Relaxed structures from a DFT study of an O vacancy near the interface of Al2O3 on Ge(001)

They can include metastable forms and reference structures, such as a clean host or a free molecule. Learned potentials proposed many of the starting structures, and made any amorphous part.

A periodic cell (Al52Ge96H4O89), relaxed in r2SCAN:
241
Lattice="11.3521 0 0 0 11.3521 0 0.9681 0.4424 29.8057" pbc="T T T"
O 8.514 8.748 0.074
Ge 5.011 10.573 0.416
Ge 2.057 1.961 0.526
Ge 4.392 4.233 0.482
Ge 7.473 1.423 0.682
Ge 10.589 4.878 0.731
Ge 1.072 6.539 0.812
Ge 7.453 7.443 0.817
Ge 9.869 9.705 0.873
Ge 3.349 0.319 1.892
Ge 5.97 2.935 1.916
Ge 0.291 3.036 1.921
Ge 3.07 5.736 1.963
Ge 5.822 8.796 1.969
Ge 8.839 5.854 2.095
Ge 0.231 8.469 2.074
Ge 8.766 0.064 2.187
Ge 1.746 10.122 3.219
Ge 4.46 7.256 3.334
Ge 10.275 1.554 3.389
Ge 7.331 4.41 3.369
Ge 4.629 1.595 3.502
Ge 1.75 4.304 3.472
Ge 7.324 9.999 3.537
Ge 10.177 7.228 3.622
Ge 0.351 0.133 4.78
Ge 8.789 2.974 4.784
Ge 5.924 5.852 4.783
Ge 3.072 8.683 4.764
Ge 5.972 0.127 4.912
Ge 3.152 2.94 4.911
Ge 0.302 5.745 4.876
Ge 8.758 8.644 4.974
Ge 1.684 7.244 6.241
Ge 4.505 10.05 6.248
Ge 1.722 1.513 6.294
Ge 7.405 1.563 6.277
Ge 4.548 4.426 6.261
Ge 10.203 4.356 6.261
Ge 7.331 7.196 6.31
Ge 10.239 10.104 6.256
Ge 8.824 0.152 7.696
Ge 0.265 2.945 7.676
Ge 5.963 2.986 7.675
Ge 3.113 5.832 7.668
Ge 8.789 5.775 7.684
Ge 0.261 8.643 7.675
Ge 5.918 8.649 7.686
Ge 3.126 11.445 7.705
Ge 4.547 1.541 9.104
Ge 10.224 1.555 9.13
Ge 1.688 4.39 9.086
Ge 7.391 4.367 9.111
Ge 4.512 7.237 9.102
Ge 10.191 7.214 9.111
Ge 1.685 10.042 9.097
Ge 7.366 10.069 9.092
Ge 3.075 2.931 10.507
Ge 8.787 2.947 10.545
Ge 5.96 5.816 10.465
Ge 11.628 5.8 10.536
Ge 3.077 8.626 10.517
Ge 8.763 8.638 10.525
Ge 5.987 11.504 10.546
Ge 11.656 11.483 10.508
Ge 4.54 4.379 11.826
Ge 7.319 7.21 11.946
Ge 4.485 10.074 11.885
Ge 10.208 10.098 11.884
Ge 1.671 1.522 12.005
Ge 7.417 1.543 12.025
Ge 10.23 4.339 11.953
Ge 1.675 7.239 11.984
Ge 5.915 3.028 13.311
Ge 3.147 5.738 13.278
Ge 8.784 5.768 13.308
Ge 5.848 8.66 13.31
Ge 11.592 8.739 13.348
Ge 3.122 11.444 13.403
Ge 8.924 11.483 13.425
Ge 11.541 2.864 13.463
Ge 7.324 10.074 14.634
Ge 4.627 1.509 14.748
Ge 1.775 4.289 14.701
Ge 4.455 7.184 14.749
Ge 10.142 7.283 14.667
Ge 7.432 4.308 14.776
Ge 1.619 10.131 14.89
Ge 10.131 1.594 15.133
Ge 11.724 5.888 15.824
Ge 6.441 0.509 15.99
Ge 6.218 6.021 16.004
Ge 8.524 8.54 16.047
Ge 2.77 8.372 16.121
Ge 3.064 2.741 16.177
Ge 7.975 2.462 16.358
Ge 0.548 0.38 16.542
O 1.394 7.171 16.748
O 7.423 7.202 16.705
H 11.01 5.234 17.017
O 1.852 1.671 17.115
O 6.407 3.136 17.373
O 3.589 9.114 17.443
O 9.105 9.433 17.403
H 5.941 11.532 17.385
O 5.699 5.817 17.729
O 3.571 3.374 17.769
O 8.764 2.365 18.045
O 11.572 11.074 18.106
O 6.475 9.154 18.194
Al 5.233 4.158 18.403
Al 0.894 6.916 18.517
Al 6.575 7.333 18.54
Al 4.777 9.189 18.675
O 1.679 5.361 18.772
Al 2.034 2.563 18.858
Al 7.103 2.448 18.978
O 11.587 2.99 19.003
Al 8.313 9.362 19.001
O 1.222 8.456 19.128
O 5.803 1.343 19.254
O 10.717 6.244 19.301
O 8.098 7.565 19.417
Al 11.617 9.859 19.403
Al 9.953 2.226 19.514
O 5.051 7.69 19.576
O 6.596 3.987 19.712
Al 11.357 4.611 19.903
O 4.298 4.657 19.854
O 10.015 9.166 19.882
O 4.451 10.425 19.901
O 7.695 10.689 20.032
Al 2.74 5.273 20.153
Al 6.012 11.329 20.218
O 8.171 1.938 20.335
Al 9.759 7.421 20.326
O 10.284 0.679 20.535
O 9.889 3.765 20.618
O 1.347 10.718 20.702
Al 5.632 4.404 21.142
O 2.988 6.746 21.088
Al 3.091 10.51 21.081
O 1.239 4.927 21.197
Al 8.564 0.333 21.329
Al 4.6 7.595 21.308
Al 8.522 3.165 21.586
Al 11.625 0.461 21.663
O 5.657 6.117 21.668
O 11.198 7.3 21.721
Al 2.716 2.393 21.776
O 8.787 6.98 21.83
Al 1.441 6.585 21.95
O 3.438 0.648 22.048
O 4.617 3.232 22.042
O 3.557 9.066 22.025
O 6.255 11.519 21.996
O 6.24 8.497 22.105
O 0.945 1.937 22.299
O 7.332 4.228 22.317
Al 7.084 6.952 22.272
O 8.869 1.689 22.555
O 8.504 10.349 22.661
Al 4.904 0.611 23.074
Al 10.059 7.087 23.057
Al 6.766 9.878 23.1
O 11.276 10.903 23.16
O 2.585 3.253 23.439
O 1.766 6.636 23.606
Al 4.296 3.443 23.782
Al 3.868 9.097 23.78
O 7.39 6.431 23.947
O 5.137 10.393 23.9
Al 0.924 2.699 24.035
Al 9.76 10.25 23.963
Al 7.123 4.571 24.083
O 10.396 5.775 24.239
O 10.028 8.455 24.162
O 4.82 1.829 24.334
Al 8.874 1.835 24.273
O 10.296 2.9 24.432
O 4.45 7.605 24.363
O 5.308 4.764 24.489
O 7.374 2.752 24.561
Al 1.051 10.916 24.565
Al 12.142 5.903 24.742
O 2.59 10.019 24.656
O 7.153 9.114 24.82
O 1.331 1.238 25.047
O 9.023 11.568 24.989
O 0.899 4.22 25.186
Al 9.93 4.394 25.399
Al 4.903 6.334 25.411
Al 7.643 7.46 25.365
O 11.217 10.068 25.587
O 8.154 4.706 25.668
Al 10.727 8.255 25.936
Al 5.167 1.472 26.069
O 12.027 6.977 26.142
O 6.577 11.736 26.189
Al 7.3 3.234 26.322
Al 6.419 9.975 26.252
O 9.052 7.632 26.395
Al 3.244 10.141 26.38
O 3.723 0.57 26.48
O 6.339 6.874 26.458
O 2.771 3.082 26.666
O 3.774 5.87 26.698
Al 8.391 11.675 26.731
Al 2.123 1.432 26.763
O 5.653 2.989 26.823
O 8.51 2.147 26.917
O 4.883 9.588 26.949
Al 0.92 3.827 26.963
O 2.758 8.5 26.972
O 10.459 4.055 27.052
O 1.688 10.965 27.232
Al 2.153 6.824 27.271
O 7.914 9.953 27.311
Al 11.26 10.566 27.441
O 11.935 2.157 27.491
Al 3.482 4.339 27.604
O 9.978 11.737 27.581
O 10.711 8.898 27.655
Al 10.139 2.271 27.769
O 1.788 5.08 27.864
Al 8.979 8.657 27.935
Al 6.393 6.816 28.267
Al 3.886 8.605 28.438
O 6.23 5.183 28.871
O 8.003 7.446 28.887
H 5.542 10.535 28.864
O 2.601 1.354 29.001
O 2.561 7.311 28.978
Al 2.129 11.033 29.002
O 5.258 7.788 29.07
H 10.979 5.045 29.162
O 11.765 10.785 29.309
O 9.609 2.595 29.436
O 3.956 3.766 29.367
O 3.298 9.915 29.454
O 7.315 0.745 29.664

A periodic cell (Al52Ge96H4O89, charge +1, net moment 1 μB), relaxed in r2SCAN:
241
Lattice="11.3521 0 0 0 11.3521 0 0.9681 0.4424 29.8057" pbc="T T T"
O 8.529 8.736 0.069
Ge 5.016 10.573 0.409
Ge 2.055 1.956 0.52
Ge 4.397 4.236 0.487
Ge 7.467 1.423 0.683
Ge 10.59 4.886 0.733
Ge 1.075 6.545 0.818
Ge 7.463 7.44 0.827
Ge 9.875 9.704 0.878
Ge 3.353 0.319 1.884
Ge 5.972 2.938 1.917
Ge 0.29 3.036 1.912
Ge 3.076 5.743 1.961
Ge 5.828 8.8 1.962
Ge 8.846 5.856 2.105
Ge 0.235 8.473 2.079
Ge 8.768 0.067 2.182
Ge 1.751 10.129 3.216
Ge 4.466 7.263 3.329
Ge 10.276 1.559 3.381
Ge 7.334 4.413 3.368
Ge 4.63 1.599 3.495
Ge 1.754 4.306 3.46
Ge 7.328 10.003 3.531
Ge 10.183 7.233 3.625
Ge 0.357 0.143 4.771
Ge 8.795 2.98 4.778
Ge 5.93 5.861 4.776
Ge 3.08 8.691 4.757
Ge 5.977 0.134 4.901
Ge 3.156 2.948 4.899
Ge 0.312 5.748 4.867
Ge 8.764 8.654 4.968
Ge 4.552 4.433 6.247
Ge 10.211 4.365 6.25
Ge 1.693 7.251 6.23
Ge 4.513 10.06 6.237
Ge 10.246 10.113 6.244
Ge 1.727 1.527 6.28
Ge 7.41 1.569 6.266
Ge 7.337 7.207 6.299
Ge 8.833 0.162 7.682
Ge 0.274 2.958 7.665
Ge 5.969 2.998 7.659
Ge 3.122 5.84 7.654
Ge 8.8 5.789 7.667
Ge 0.268 8.653 7.658
Ge 5.928 8.661 7.672
Ge 3.133 11.462 7.685
Ge 4.553 1.555 9.087
Ge 10.232 1.567 9.112
Ge 1.694 4.405 9.074
Ge 7.402 4.38 9.087
Ge 4.524 7.246 9.082
Ge 10.199 7.228 9.097
Ge 1.693 10.06 9.069
Ge 7.377 10.08 9.079
Ge 5.98 5.831 10.441
Ge 5.997 0.168 10.524
Ge 3.084 2.946 10.492
Ge 8.797 2.964 10.519
Ge 11.636 5.819 10.523
Ge 3.089 8.649 10.478
Ge 8.775 8.651 10.516
Ge 11.663 11.493 10.484
Ge 4.557 4.401 11.796
Ge 10.233 4.353 11.931
Ge 7.333 7.219 11.934
Ge 1.684 7.286 11.948
Ge 4.502 10.079 11.853
Ge 10.217 10.119 11.872
Ge 1.675 1.53 11.98
Ge 7.426 1.566 11.996
Ge 3.173 5.801 13.214
Ge 5.933 3.053 13.285
Ge 8.796 5.776 13.302
Ge 5.863 8.676 13.29
Ge 11.61 8.773 13.34
Ge 11.538 2.871 13.432
Ge 3.131 11.44 13.362
Ge 8.924 11.507 13.401
Ge 1.802 4.331 14.58
Ge 10.16 7.305 14.649
Ge 7.339 10.088 14.614
Ge 4.668 1.48 14.685
Ge 4.466 7.212 14.734
Ge 7.436 4.322 14.777
Ge 1.64 10.17 14.894
Ge 10.112 1.615 15.115
Ge 11.757 5.894 15.768
Ge 6.453 0.508 15.987
Ge 3.112 2.797 16.011
Ge 6.227 6.046 15.993
Ge 8.544 8.561 16.028
Ge 2.788 8.389 16.123
Ge 7.972 2.471 16.363
Ge 0.537 0.438 16.527
O 7.438 7.226 16.693
O 1.459 7.107 16.757
O 1.709 1.98 16.983
H 11.065 5.218 16.975
O 6.394 3.131 17.388
O 9.126 9.465 17.381
H 5.908 11.531 17.366
O 3.591 9.109 17.468
O 3.571 3.535 17.597
O 5.733 5.836 17.733
O 8.744 2.364 18.071
O 11.695 11.056 18.083
O 6.498 9.166 18.2
Al 1.826 3.247 18.384
Al 5.25 4.187 18.38
Al 0.928 6.807 18.49
Al 6.613 7.346 18.527
O 1.756 5.164 18.704
Al 4.8 9.184 18.678
Al 7.076 2.437 18.988
O 11.485 3.103 19.027
Al 8.35 9.375 18.98
O 1.232 8.346 19.139
O 5.785 1.326 19.273
O 10.762 6.195 19.329
O 8.149 7.574 19.388
Al 11.69 9.814 19.366
Al 9.892 2.226 19.549
O 5.083 7.683 19.575
O 6.586 3.98 19.732
O 4.279 4.583 19.851
O 10.067 9.173 19.851
O 4.476 10.403 19.924
O 7.726 10.676 20.036
Al 11.209 4.596 20.07
Al 2.742 5.212 20.208
Al 6.04 11.308 20.22
Al 9.786 7.439 20.319
O 8.138 1.912 20.357
O 10.294 0.713 20.561
O 9.812 3.741 20.732
O 1.382 10.709 20.689
O 2.985 6.733 21.046
Al 3.12 10.499 21.094
Al 5.615 4.385 21.163
O 1.211 4.957 21.195
Al 4.613 7.592 21.298
Al 8.566 11.659 21.358
Al 8.433 3.11 21.643
Al 11.659 0.462 21.652
O 5.641 6.104 21.667
O 11.191 7.319 21.72
O 8.79 6.956 21.805
Al 1.444 6.636 21.937
Al 2.788 2.393 22.014
O 3.557 9.044 22.034
O 6.293 11.508 21.999
O 3.48 0.659 22.054
O 4.525 3.273 22.103
O 6.252 8.479 22.102
O 1.017 1.946 22.293
O 7.244 4.19 22.339
Al 7.085 6.93 22.267
O 8.833 1.655 22.594
O 8.53 10.315 22.668
Al 4.956 0.585 23.093
Al 10.043 7.082 23.055
Al 6.795 9.839 23.117
O 11.305 10.921 23.16
O 2.593 3.238 23.605
O 1.785 6.62 23.586
Al 3.878 9.082 23.793
Al 4.317 3.45 23.895
O 7.42 6.418 23.939
O 5.159 10.365 23.892
Al 9.792 10.242 23.973
Al 0.895 2.695 24.111
Al 7.13 4.573 24.114
O 10.406 5.767 24.218
O 10.042 8.445 24.16
O 4.862 1.813 24.34
Al 8.88 1.818 24.314
O 10.313 2.882 24.435
O 4.458 7.59 24.368
O 5.327 4.775 24.539
O 7.392 2.762 24.573
Al 1.066 10.915 24.584
Al 12.149 5.912 24.733
O 2.609 10.025 24.657
O 7.167 9.086 24.826
O 9.039 11.543 24.998
O 1.328 1.232 25.079
O 0.859 4.236 25.218
Al 9.959 4.394 25.409
Al 4.906 6.347 25.449
Al 7.666 7.437 25.375
O 11.223 10.061 25.582
O 8.178 4.71 25.678
Al 10.736 8.252 25.939
Al 5.202 1.446 26.091
O 12.039 6.984 26.128
O 6.602 11.707 26.188
Al 7.328 3.235 26.34
Al 6.442 9.946 26.267
O 9.073 7.616 26.401
Al 3.256 10.146 26.39
O 3.737 0.576 26.485
O 6.355 6.87 26.467
O 2.77 3.102 26.685
O 3.767 5.879 26.718
Al 8.411 11.649 26.744
Al 2.143 1.441 26.813
O 5.686 2.963 26.826
O 8.541 2.126 26.884
O 4.894 9.58 26.939
Al 0.91 3.838 26.997
O 2.764 8.506 26.974
O 10.45 4.048 27.071
O 1.701 10.963 27.235
Al 2.147 6.839 27.281
O 7.935 9.929 27.319
O 11.94 2.162 27.512
Al 11.276 10.558 27.454
Al 3.458 4.363 27.64
O 9.993 11.725 27.594
O 10.733 8.888 27.656
Al 10.145 2.26 27.782
O 1.772 5.099 27.883
Al 9.003 8.639 27.953
Al 6.41 6.81 28.281
Al 3.895 8.6 28.445
O 6.226 5.174 28.863
O 8.02 7.429 28.896
H 5.553 10.534 28.856
O 2.616 1.352 28.976
O 2.567 7.319 28.982
Al 2.142 11.027 29.01
O 5.273 7.789 29.068
H 10.966 5.06 29.169
O 11.779 10.779 29.313
O 9.594 2.6 29.431
O 3.951 3.772 29.373
O 3.318 9.916 29.455
O 7.318 0.747 29.65

A periodic cell (Al52Ge96H4O89, charge +2), relaxed in r2SCAN:
241
Lattice="11.3521 0 0 0 11.3521 0 0.9681 0.4424 29.8057" pbc="T T T"
O 8.489 8.747 0.089
Ge 4.997 10.573 0.419
Ge 2.037 1.966 0.528
Ge 4.38 4.247 0.485
Ge 7.434 1.424 0.713
Ge 10.572 4.895 0.747
Ge 1.056 6.555 0.839
Ge 7.433 7.438 0.841
Ge 9.838 9.707 0.901
Ge 3.335 0.325 1.889
Ge 0.273 3.043 1.919
Ge 5.949 2.95 1.926
Ge 3.063 5.75 1.967
Ge 5.807 8.804 1.977
Ge 8.829 5.863 2.116
Ge 0.212 8.483 2.093
Ge 8.743 0.072 2.203
Ge 1.737 10.136 3.221
Ge 4.45 7.266 3.338
Ge 10.263 1.564 3.387
Ge 7.321 4.417 3.375
Ge 4.613 1.605 3.499
Ge 1.744 4.31 3.463
Ge 7.311 10.003 3.545
Ge 10.167 7.237 3.636
Ge 0.348 0.152 4.774
Ge 8.786 2.987 4.781
Ge 5.92 5.867 4.779
Ge 3.068 8.698 4.76
Ge 5.966 0.141 4.904
Ge 3.147 2.955 4.902
Ge 0.305 5.755 4.868
Ge 8.755 8.66 4.976
Ge 4.547 4.438 6.248
Ge 10.208 4.37 6.248
Ge 1.686 7.258 6.23
Ge 4.507 10.065 6.235
Ge 10.242 10.121 6.245
Ge 1.722 1.535 6.28
Ge 7.404 1.573 6.266
Ge 7.333 7.21 6.299
Ge 3.119 5.849 7.649
Ge 3.135 0.12 7.678
Ge 8.833 0.17 7.68
Ge 0.273 2.966 7.662
Ge 5.969 3.005 7.655
Ge 8.802 5.796 7.66
Ge 0.268 8.663 7.657
Ge 5.928 8.666 7.666
Ge 4.556 1.56 9.082
Ge 10.238 1.572 9.108
Ge 1.696 4.415 9.069
Ge 7.41 4.385 9.075
Ge 4.53 7.249 9.073
Ge 10.201 7.235 9.09
Ge 1.702 10.071 9.059
Ge 7.379 10.083 9.07
Ge 5.99 5.831 10.427
Ge 6.006 0.172 10.512
Ge 3.09 2.958 10.48
Ge 8.808 2.976 10.508
Ge 11.642 5.834 10.517
Ge 3.105 8.662 10.46
Ge 8.778 8.657 10.506
Ge 11.678 11.503 10.475
Ge 4.575 4.399 11.785
Ge 4.513 10.087 11.845
Ge 10.24 4.368 11.923
Ge 7.339 7.218 11.92
Ge 1.704 7.304 11.926
Ge 10.235 10.12 11.85
Ge 1.688 1.548 11.97
Ge 7.44 1.572 11.974
Ge 3.199 5.821 13.181
Ge 5.943 3.037 13.274
Ge 8.793 5.779 13.297
Ge 5.881 8.678 13.275
Ge 11.639 8.79 13.322
Ge 3.148 11.459 13.345
Ge 11.561 2.902 13.425
Ge 8.957 11.526 13.365
Ge 1.854 4.35 14.557
Ge 10.207 7.292 14.615
Ge 7.377 10.102 14.558
Ge 4.703 1.456 14.692
Ge 4.455 7.238 14.724
Ge 7.456 4.285 14.764
Ge 1.647 10.221 14.875
Ge 10.148 1.622 15.092
Ge 11.798 5.899 15.766
Ge 6.223 6.023 15.928
Ge 6.494 0.473 15.981
Ge 3.149 2.803 15.986
Ge 8.628 8.606 15.958
Ge 2.767 8.433 16.093
Ge 8.039 2.425 16.34
Ge 0.575 0.502 16.544
O 7.535 7.193 16.555
O 1.393 7.197 16.74
O 1.706 2.124 16.977
H 11.157 5.198 17.001
H 5.98 11.414 17.349
O 6.421 3.08 17.4
O 3.58 9.136 17.434
O 9.026 9.486 17.396
O 3.595 3.636 17.557
O 5.879 5.823 17.757
O 8.785 2.318 18.067
O 11.721 11.084 18.089
Al 1.837 3.623 18.213
Al 6.956 7.228 18.294
Al 5.346 4.153 18.382
O 6.349 8.856 18.404
Al 0.92 6.877 18.497
O 2.007 5.447 18.721
Al 4.647 8.967 18.765
Al 7.075 2.32 18.97
O 11.667 3.227 19.059
Al 8.512 9.315 19.07
O 5.806 1.175 19.216
O 1.321 8.385 19.161
O 8.339 7.492 19.326
O 10.852 6.157 19.361
Al 11.776 9.853 19.388
Al 9.899 2.194 19.541
O 4.399 7.494 19.675
O 6.589 3.845 19.785
O 4.317 4.588 19.794
Al 3.374 6.02 19.776
O 10.174 9.142 19.88
O 4.472 10.284 19.964
O 7.756 10.572 20.051
Al 11.209 4.562 20.215
Al 6.049 11.169 20.192
O 8.127 1.807 20.336
Al 9.928 7.391 20.387
O 10.323 0.712 20.568
O 9.733 3.684 20.638
O 1.409 10.743 20.71
Al 3.131 10.493 21.133
Al 5.579 4.364 21.177
O 1.034 4.71 21.441
O 3.003 6.548 21.386
Al 8.545 11.63 21.377
Al 8.352 3.072 21.582
O 5.674 6.108 21.617
Al 4.519 7.585 21.59
Al 11.668 0.466 21.686
O 8.812 6.998 21.812
O 11.237 7.2 21.768
O 6.301 11.465 21.972
O 3.503 0.687 22.051
O 4.43 3.298 22.128
Al 1.425 6.292 22.07
O 6.219 8.47 22.087
O 3.503 9.074 22.125
Al 2.789 2.391 22.231
Al 7.105 6.932 22.246
O 1.061 1.934 22.32
O 7.199 4.158 22.339
O 8.798 1.658 22.582
O 8.523 10.299 22.687
Al 4.987 0.584 23.083
Al 10.061 7.069 23.095
Al 6.784 9.821 23.131
O 11.288 10.937 23.187
O 1.734 6.578 23.714
O 2.586 3.228 23.774
O 7.421 6.419 23.921
Al 3.836 9.125 23.87
O 5.153 10.374 23.9
Al 4.318 3.472 23.961
Al 9.779 10.244 24.008
Al 7.127 4.579 24.119
Al 0.847 2.724 24.2
O 4.457 7.569 24.248
O 10.037 8.447 24.179
O 4.871 1.814 24.327
Al 8.852 1.824 24.305
O 10.35 5.77 24.292
O 10.28 2.883 24.458
O 5.325 4.805 24.537
O 7.378 2.775 24.584
Al 1.029 10.936 24.632
O 2.578 10.06 24.709
Al 12.079 5.911 24.845
O 7.147 9.079 24.824
O 9.005 11.558 25.007
O 1.274 1.246 25.134
O 12.139 4.233 25.302
Al 4.865 6.373 25.43
Al 7.65 7.428 25.376
Al 9.92 4.385 25.462
O 11.176 10.078 25.606
O 8.137 4.725 25.705
Al 10.698 8.268 25.976
Al 5.171 1.444 26.096
O 11.978 6.997 26.217
O 6.572 11.715 26.188
Al 6.423 9.953 26.266
Al 7.287 3.247 26.358
O 6.312 6.89 26.449
O 9.035 7.633 26.421
Al 3.218 10.176 26.441
O 3.701 0.599 26.506
O 2.721 3.117 26.737
O 3.724 5.895 26.697
O 5.631 2.982 26.8
Al 8.375 11.669 26.76
Al 2.108 1.459 26.876
O 8.487 2.141 26.93
O 4.865 9.585 26.908
O 2.743 8.512 26.98
Al 12.22 3.845 27.079
O 10.399 4.049 27.129
Al 2.113 6.855 27.313
O 7.902 9.943 27.326
O 1.664 10.972 27.266
Al 11.236 10.579 27.489
O 11.899 2.169 27.575
O 9.952 11.742 27.614
Al 3.437 4.386 27.654
O 10.69 8.913 27.684
Al 10.098 2.269 27.826
O 1.753 5.12 27.925
Al 8.963 8.657 27.977
Al 6.384 6.816 28.271
Al 3.867 8.601 28.458
O 6.18 5.177 28.839
O 7.989 7.432 28.906
H 5.541 10.527 28.867
O 2.593 1.355 28.988
O 2.547 7.339 29.003
Al 2.106 11.034 29.044
O 5.254 7.8 29.059
H 10.937 5.073 29.188
O 11.743 10.794 29.341
O 3.933 3.78 29.384
O 3.301 9.932 29.448
O 9.568 2.608 29.476
O 7.294 0.751 29.664
